Relaxed structures from a DFT study of these cases:
- the reaction Hf* + 4 F* + HNMe2(g) → Hf vacancy + HfF3(NMe2)(g) + HF(g) at a top Hf atom (originally bonded to 5 F and 1 O) on amorphous HfO2 with 6.7 F per nm²
- the reaction Hf* + F* + Ga(NMe2)3(g) → Hf(NMe2)* + GaF(NMe2)2(g) at a top Hf atom (originally bonded to 5 F and 1 O) on amorphous HfO2 with 6.7 F per nm²
- the reaction Hf* + 4 F* + Ga(NMe2)3(g) → Hf vacancy + HfF3(NMe2)(g) + GaF(NMe2)2(g) at a top Hf atom (originally bonded to 5 F and 1 O) on amorphous HfO2 with 6.7 F per nm²
- the reaction Hf* + 4 F* → Hf vacancy + HfF4(g) at a top Hf atom (originally bonded to 5 F and 1 O) on amorphous HfO2 with 6.7 F per nm²
- the reaction Hf* + F* + HNMe2(g) → Hf(NMe2)* + HF(g) at a top Hf atom (originally bonded to 5 F and 1 O) on amorphous HfO2 with 6.7 F per nm²
- the reaction Hf(NMe2)* + 3 F* → Hf vacancy + HfF3(NMe2)(g) at a top Hf atom (originally bonded to 5 F and 1 O) on amorphous HfO2 with 6.7 F per nm²
- a top Hf atom (originally bonded to 5 F and 1 O) carrying 1 NMe2 (the surface has 1 F fewer) on amorphous HfO2 with 6.7 F per nm²

They can include metastable forms and reference structures, such as a clean host or a free molecule. Learned potentials proposed many of the starting structures, and made any amorphous part.

A slab (C2F7H12Hf28NO55), relaxed in r2SCAN+rVV10 with the first 49 atoms held:
105
Lattice="11.0452 0 0 -0.3012 10.8186 0 0 0 32.5" pbc="T T F"
H 3.936 6.808 6
O 4.147 7.473 6.655
H 0.503 1.544 7.021
H 2.618 3.776 7.005
O 1.034 0.885 7.479
O 1.971 3.436 7.627
H 6.892 8.544 7.691
O 1.544 9.102 7.869
O 9.528 8.735 8.066
Hf 3.057 7.979 8.209
H 4.377 10.627 8.22
O 2.018 6.307 8.3
O 4.565 9.685 8.312
O 6.901 8.257 8.61
Hf -0.088 9.996 8.559
O 10.165 4.413 8.75
Hf 2.333 1.742 8.914
O 4.261 1.958 8.916
Hf 1.026 4.792 8.981
H 6.879 6.044 8.958
O 9.872 0.572 9.287
O 6.962 5.309 9.578
O 7.571 2.533 9.751
Hf 8.725 8.243 9.782
O 1.72 0.124 9.932
Hf 5.617 9.168 10.042
O 1.548 3.061 10.13
Hf 8.717 4.309 10.109
O 3.958 7.954 10.117
Hf 5.618 2.347 10.356
O 9.403 6.454 10.389
O 10.53 9.066 10.431
O 5.564 0.263 10.567
Hf 8.797 1.012 10.78
O 7.66 9.826 10.836
O 0.983 5.385 10.872
O 5.046 4.194 10.951
O 6.887 7.56 10.973
O 9.74 2.813 11.216
Hf 6.206 5.764 11.69
O 1.466 8.172 11.661
Hf 0.733 10.249 11.7
Hf -0.152 6.857 11.828
Hf 0.517 3.438 11.92
O 7.726 4.499 11.956
O 4.279 2.079 12.061
O 6.846 1.814 12.203
Hf 3.387 7.977 12.179
O 5.192 9.052 12.168
O 9.944 0.187 12.267
O 0.977 1.496 12.354
O 4.18 6.144 12.36
O 10.296 5.043 12.605
O 2.766 10.191 12.588
Hf 5.161 0.322 12.657
Hf 7.39 8.701 12.744
Hf 4.038 3.962 12.809
O 9.4 8.12 12.824
O 2.052 4.106 13.184
O 6.849 6.836 13.391
O 6.709 10.457 13.509
Hf 7.392 3.176 13.607
O 5.776 4.388 13.656
O 0.409 9.895 13.727
O 0.384 6.865 13.939
Hf 10.728 1.06 13.996
O -0.049 3.144 14.233
O 3.005 8.085 14.248
O 8.797 1.775 14.348
O 3.788 2.722 14.533
O 4.447 0.096 14.562
Hf 10.301 5.141 14.59
O 8.312 4.739 14.744
Hf 10.14 8.602 14.778
Hf 2.214 10.108 14.753
O 7.848 8.663 14.93
O 1.524 1.177 15.032
O 6.403 1.891 14.971
Hf 1.907 3.298 15.116
Hf 7.789 0.215 15.185
Hf 7.489 6.596 15.244
O 3.328 5.157 15.397
Hf 1.965 6.824 15.407
O 9.516 10.506 15.356
O 9.478 6.818 15.634
O 0.849 5.008 15.828
F 5.451 7.091 15.782
Hf 4.63 1.622 15.904
O 0.978 8.623 15.854
F 3.336 0.091 16.654
F 6.457 0.138 16.735
F 5.23 3.46 16.812
Hf 4.659 5.474 16.827
F 2.843 2.693 16.871
F 6.807 5.564 16.917
H 4.228 8.701 17.078
N 3.048 6.958 17.341
C 3.588 8.237 17.828
H 1.787 5.426 18.121
H 2.778 8.932 18.063
C 2.117 6.436 18.368
H 1.234 7.083 18.443
F 4.583 5.192 18.721
H 4.175 8.08 18.743
H 2.611 6.401 19.342

A slab (C2F7H12Hf28NO55), relaxed in r2SCAN+rVV10 with the first 49 atoms held:
105
Lattice="11.0452 0 0 -0.3012 10.8186 0 0 0 32.5" pbc="T T F"
H 3.936 6.808 6
O 4.147 7.473 6.655
H 0.503 1.544 7.021
H 2.618 3.776 7.005
O 1.034 0.885 7.479
O 1.971 3.436 7.627
H 6.892 8.544 7.691
O 1.544 9.102 7.869
O 9.528 8.735 8.066
Hf 3.057 7.979 8.209
H 4.377 10.627 8.22
O 2.018 6.307 8.3
O 4.565 9.685 8.312
O 6.901 8.257 8.61
Hf -0.088 9.996 8.559
O 10.165 4.413 8.75
Hf 2.333 1.742 8.914
O 4.261 1.958 8.916
Hf 1.026 4.792 8.981
H 6.879 6.044 8.958
O 9.872 0.572 9.287
O 6.962 5.309 9.578
O 7.571 2.533 9.751
Hf 8.725 8.243 9.782
O 1.72 0.124 9.932
Hf 5.617 9.168 10.042
O 1.548 3.061 10.13
Hf 8.717 4.309 10.109
O 3.958 7.954 10.117
Hf 5.618 2.347 10.356
O 9.403 6.454 10.389
O 10.53 9.066 10.431
O 5.564 0.263 10.567
Hf 8.797 1.012 10.78
O 7.66 9.826 10.836
O 0.983 5.385 10.872
O 5.046 4.194 10.951
O 6.887 7.56 10.973
O 9.74 2.813 11.216
Hf 6.206 5.764 11.69
O 1.466 8.172 11.661
Hf 0.733 10.249 11.7
Hf -0.152 6.857 11.828
Hf 0.517 3.438 11.92
O 7.726 4.499 11.956
O 4.279 2.079 12.061
O 6.846 1.814 12.203
Hf 3.387 7.977 12.179
O 5.192 9.052 12.168
O 9.942 0.187 12.272
O 0.974 1.497 12.355
O 4.18 6.143 12.359
O 10.298 5.04 12.61
O 2.766 10.194 12.583
Hf 5.16 0.323 12.651
Hf 7.389 8.705 12.744
Hf 4.037 3.961 12.815
O 9.403 8.116 12.823
O 2.05 4.097 13.191
O 6.848 6.84 13.393
O 6.704 10.459 13.512
Hf 7.389 3.178 13.609
O 5.776 4.395 13.657
O 0.41 9.893 13.732
O 0.4 6.851 13.934
Hf 10.736 1.062 14.003
O 2.979 8.087 14.229
O 8.799 1.777 14.346
O -0.042 3.144 14.256
O 3.797 2.729 14.543
O 4.444 0.104 14.553
Hf 10.298 5.131 14.597
O 8.313 4.736 14.744
Hf 10.127 8.61 14.776
Hf 2.221 10.101 14.759
O 7.859 8.671 14.922
O 1.536 1.175 15.033
O 6.401 1.9 14.972
Hf 1.919 3.308 15.133
Hf 7.789 0.224 15.185
Hf 7.482 6.601 15.246
O 3.309 5.168 15.39
Hf 1.925 6.837 15.392
O 9.516 10.513 15.363
O 9.478 6.82 15.626
F 5.521 7.149 15.846
Hf 4.63 1.599 15.908
O 0.842 5.021 15.853
O 0.961 8.605 15.862
F 3.356 0.016 16.649
F 6.453 0.172 16.738
F 5.229 3.47 16.822
Hf 4.655 5.465 16.813
F 2.865 2.636 16.874
F 6.799 5.491 16.89
F 3.171 7.057 17.033
N 4.238 5.341 18.776
H 6.096 4.347 19.013
H 2.36 6.259 18.984
C 5.186 4.57 19.573
C 3.075 5.688 19.569
H 4.75 3.616 19.9
H 2.576 4.785 19.946
H 3.364 6.293 20.438
H 5.478 5.132 20.469

A slab (C2F7H12Hf28NO55), relaxed in r2SCAN+rVV10 with the first 49 atoms held:
105
Lattice="11.0452 0 0 -0.3012 10.8186 0 0 0 32.5" pbc="T T F"
H 3.936 6.808 6
O 4.147 7.473 6.655
H 0.503 1.544 7.021
H 2.618 3.776 7.005
O 1.034 0.885 7.479
O 1.971 3.436 7.627
H 6.892 8.544 7.691
O 1.544 9.102 7.869
O 9.528 8.735 8.066
Hf 3.057 7.979 8.209
H 4.377 10.627 8.22
O 2.018 6.307 8.3
O 4.565 9.685 8.312
O 6.901 8.257 8.61
Hf -0.088 9.996 8.559
O 10.165 4.413 8.75
Hf 2.333 1.742 8.914
O 4.261 1.958 8.916
Hf 1.026 4.792 8.981
H 6.879 6.044 8.958
O 9.872 0.572 9.287
O 6.962 5.309 9.578
O 7.571 2.533 9.751
Hf 8.725 8.243 9.782
O 1.72 0.124 9.932
Hf 5.617 9.168 10.042
O 1.548 3.061 10.13
Hf 8.717 4.309 10.109
O 3.958 7.954 10.117
Hf 5.618 2.347 10.356
O 9.403 6.454 10.389
O 10.53 9.066 10.431
O 5.564 0.263 10.567
Hf 8.797 1.012 10.78
O 7.66 9.826 10.836
O 0.983 5.385 10.872
O 5.046 4.194 10.951
O 6.887 7.56 10.973
O 9.74 2.813 11.216
Hf 6.206 5.764 11.69
O 1.466 8.172 11.661
Hf 0.733 10.249 11.7
Hf -0.152 6.857 11.828
Hf 0.517 3.438 11.92
O 7.726 4.499 11.956
O 4.279 2.079 12.061
O 6.846 1.814 12.203
Hf 3.387 7.977 12.179
O 5.192 9.052 12.168
O 9.946 0.188 12.27
O 0.977 1.499 12.356
O 4.179 6.143 12.36
O 10.298 5.04 12.609
O 2.768 10.195 12.585
Hf 5.159 0.321 12.65
Hf 7.387 8.704 12.745
Hf 4.035 3.96 12.809
O 9.402 8.117 12.821
O 2.05 4.106 13.193
O 6.847 6.84 13.393
O 6.702 10.46 13.514
Hf 7.388 3.179 13.609
O 5.773 4.394 13.652
O 0.412 9.893 13.732
O 0.398 6.854 13.934
Hf 10.739 1.064 14.002
O 2.972 8.083 14.228
O 8.8 1.779 14.341
O -0.04 3.146 14.257
O 3.792 2.731 14.54
O 4.445 0.113 14.553
Hf 10.296 5.133 14.595
O 8.311 4.737 14.745
Hf 10.126 8.612 14.773
Hf 2.223 10.107 14.759
O 7.861 8.673 14.922
O 1.538 1.172 15.032
O 6.406 1.908 14.985
Hf 1.918 3.319 15.137
Hf 7.792 0.225 15.184
Hf 7.487 6.6 15.248
O 3.291 5.142 15.435
Hf 1.917 6.846 15.404
O 9.518 10.516 15.362
O 9.48 6.822 15.624
F 5.512 7.159 15.828
Hf 4.63 1.613 15.905
O 0.832 5.028 15.855
O 0.954 8.607 15.865
F 3.365 0.02 16.651
F 6.466 0.159 16.74
F 5.193 3.501 16.813
Hf 4.653 5.511 16.823
F 2.85 2.624 16.877
F 6.814 5.541 16.911
F 3.191 7.134 17.013
N 4.303 5.32 18.78
H 5.088 7.283 18.815
H 3.501 3.411 19.047
C 4.591 6.558 19.478
C 3.695 4.317 19.62
H 3.682 7.051 19.847
H 2.739 4.663 20.038
H 5.27 6.386 20.324
H 4.351 4.063 20.464

A slab (C2F7H12Hf28NO55), relaxed in r2SCAN+rVV10 with the first 49 atoms held:
105
Lattice="11.0452 0 0 -0.3012 10.8186 0 0 0 32.5" pbc="T T F"
H 3.936 6.808 6
O 4.147 7.473 6.655
H 0.503 1.544 7.021
H 2.618 3.776 7.005
O 1.034 0.885 7.479
O 1.971 3.436 7.627
H 6.892 8.544 7.691
O 1.544 9.102 7.869
O 9.528 8.735 8.066
Hf 3.057 7.979 8.209
H 4.377 10.627 8.22
O 2.018 6.307 8.3
O 4.565 9.685 8.312
O 6.901 8.257 8.61
Hf -0.088 9.996 8.559
O 10.165 4.413 8.75
Hf 2.333 1.742 8.914
O 4.261 1.958 8.916
Hf 1.026 4.792 8.981
H 6.879 6.044 8.958
O 9.872 0.572 9.287
O 6.962 5.309 9.578
O 7.571 2.533 9.751
Hf 8.725 8.243 9.782
O 1.72 0.124 9.932
Hf 5.617 9.168 10.042
O 1.548 3.061 10.13
Hf 8.717 4.309 10.109
O 3.958 7.954 10.117
Hf 5.618 2.347 10.356
O 9.403 6.454 10.389
O 10.53 9.066 10.431
O 5.564 0.263 10.567
Hf 8.797 1.012 10.78
O 7.66 9.826 10.836
O 0.983 5.385 10.872
O 5.046 4.194 10.951
O 6.887 7.56 10.973
O 9.74 2.813 11.216
Hf 6.206 5.764 11.69
O 1.466 8.172 11.661
Hf 0.733 10.249 11.7
Hf -0.152 6.857 11.828
Hf 0.517 3.438 11.92
O 7.726 4.499 11.956
O 4.279 2.079 12.061
O 6.846 1.814 12.203
Hf 3.387 7.977 12.179
O 5.192 9.052 12.168
O 9.948 0.172 12.269
O 0.978 1.486 12.346
O 4.171 6.125 12.334
Hf 5.171 0.31 12.637
O 10.286 5.042 12.599
O 2.767 10.19 12.568
Hf 7.386 8.697 12.745
Hf 4.064 3.989 12.829
O 9.412 8.097 12.796
O 2.075 3.963 13.164
O 6.741 6.887 13.468
O 6.717 10.467 13.483
Hf 7.444 3.169 13.593
O 5.812 4.318 13.59
O 0.434 9.911 13.731
O 0.402 6.861 13.919
Hf 10.757 1.06 13.991
O -0.081 3.147 14.198
O 3.011 8.107 14.246
O 8.83 1.73 14.313
O 4.482 0.002 14.535
Hf 10.248 5.141 14.58
O 8.296 4.693 14.849
Hf 10.147 8.608 14.751
O 7.93 8.742 14.839
Hf 2.238 10.077 14.753
O 3.872 2.815 14.943
O 6.484 1.878 14.99
O 1.553 1.237 15.063
Hf 1.851 3.318 15.084
O 3.284 5.257 15.075
Hf 7.878 0.141 15.154
Hf 7.467 6.638 15.338
Hf 1.918 6.809 15.372
O 9.594 10.517 15.388
O 9.476 6.831 15.591
O 0.795 5.014 15.785
O 1.002 8.628 15.841
Hf 4.838 1.423 15.95
F 5.949 5.284 16.061
F 3.343 0.062 16.661
F 6.516 0.051 16.694
Hf 4.178 4.765 16.859
F 6.827 7.448 16.958
H 7.129 3.399 17.072
F 2.533 3.524 17.11
F 2.84 6.486 17.194
N 5.152 2.842 17.628
C 6.573 3.103 17.962
H 7.035 2.201 18.378
F 4.661 5.44 18.579
H 3.455 2.07 18.671
H 6.651 3.901 18.708
C 4.484 2.37 18.869
H 5.021 1.508 19.278
H 4.478 3.158 19.629
